Relaxed structures: P6/mmm HfB2(10-11) on F-43m AlAs(110)

6 cells of HfB2(10-11) on 4 of AlAs(110), with [11-2-3] along [1-1-1]; the film is strained by +5.0% and +4.4% in the plane and −0.8% along its normal. The learned potential PET-MAD placed the film on the substrate, for up to three pairs of terminations. DFT then relaxed up to 6 Å on each side of the interface, with the rest of the substrate held and the rest of the film rigid, and the same atoms of each slab alone.

The strained slab of P6/mmm HfB2(10-11) alone (72 B and 36 Hf atoms), relaxed in r2SCAN+rVV10:
108
Lattice="8.0146 5.6672 0 -8.0146 5.6672 0 0 0 25.6" pbc="T T F"
B 2.51 3.06 7.275
B -0.162 4.949 7.275
B 6.517 5.894 7.275
B -2.833 6.838 7.275
B 3.845 7.783 7.275
B 1.174 9.672 7.275
Hf 0.921 0.814 7.523
Hf -1.751 2.703 7.523
Hf 4.928 3.647 7.523
Hf -4.422 4.592 7.523
Hf 2.256 5.536 7.523
Hf -0.415 7.425 7.523
B 0.788 3.454 7.761
B -1.883 5.343 7.761
B 4.796 6.287 7.761
B -4.555 7.232 7.761
B 2.124 8.177 7.761
B -0.547 10.065 7.761
B 0.086 2.465 9.235
B -2.585 4.354 9.235
B 4.094 5.298 9.235
B -5.257 6.243 9.235
B 1.422 7.187 9.235
B -1.25 9.076 9.235
Hf 2.589 3.171 9.657
Hf -0.082 5.06 9.657
Hf 6.596 6.005 9.657
Hf -2.754 6.949 9.657
Hf 3.925 7.894 9.657
Hf 1.253 9.783 9.657
B 1.078 1.034 9.954
B -1.594 2.923 9.954
B 5.085 3.867 9.954
B -4.265 4.812 9.954
B 2.413 5.756 9.954
B -0.258 7.645 9.954
B -2.256 1.987 11.396
B -4.927 3.876 11.396
B 1.751 4.821 11.396
B -7.599 5.765 11.396
B -0.92 6.71 11.396
B -3.592 8.599 11.396
Hf 0.237 2.678 11.739
Hf -2.434 4.567 11.739
Hf 4.244 5.512 11.739
Hf -5.106 6.456 11.739
Hf 1.573 7.401 11.739
Hf -1.099 9.29 11.739
B 2.749 3.397 12.098
B 0.077 5.287 12.098
B 6.756 6.231 12.098
B -2.594 7.176 12.098
B 4.085 8.12 12.098
B 1.413 10.009 12.098
B 2.076 2.445 13.505
B -0.596 4.334 13.505
B 6.083 5.278 13.505
B -3.267 6.223 13.505
B 3.412 7.167 13.505
B 0.74 9.056 13.505
Hf -2.095 2.215 13.862
Hf -4.766 4.104 13.862
Hf 1.913 5.049 13.862
Hf -7.438 5.993 13.862
Hf -0.759 6.938 13.862
Hf -3.43 8.827 13.862
B 0.403 2.912 14.206
B -2.268 4.801 14.206
B 4.41 5.746 14.206
B -4.94 6.691 14.206
B 1.739 7.635 14.206
B -0.933 9.524 14.206
B -0.267 1.966 15.641
B -2.938 3.855 15.641
B 3.741 4.8 15.641
B -5.61 5.744 15.641
B 1.069 6.689 15.641
B -1.602 8.578 15.641
Hf 2.225 2.659 15.939
Hf -0.447 4.548 15.939
Hf 6.232 5.492 15.939
Hf -3.119 6.437 15.939
Hf 3.56 7.381 15.939
Hf 0.889 9.27 15.939
B 0.719 0.526 16.337
B -1.952 2.415 16.337
B 4.726 3.36 16.337
B -4.624 4.304 16.337
B 2.055 5.249 16.337
B -0.617 7.138 16.337
B 1.361 4.267 17.861
B -1.311 6.157 17.861
B 5.368 7.101 17.861
B -3.982 8.046 17.861
B 2.697 8.99 17.861
B 0.025 10.879 17.861
Hf -0.139 2.146 18.048
Hf -2.81 4.035 18.048
Hf 3.869 4.979 18.048
Hf -5.482 5.924 18.048
Hf 1.197 6.869 18.048
Hf -1.475 8.758 18.048
B 2.316 2.784 18.304
B -0.356 4.673 18.304
B 6.323 5.617 18.304
B -3.027 6.562 18.304
B 3.652 7.506 18.304
B 0.98 9.395 18.304
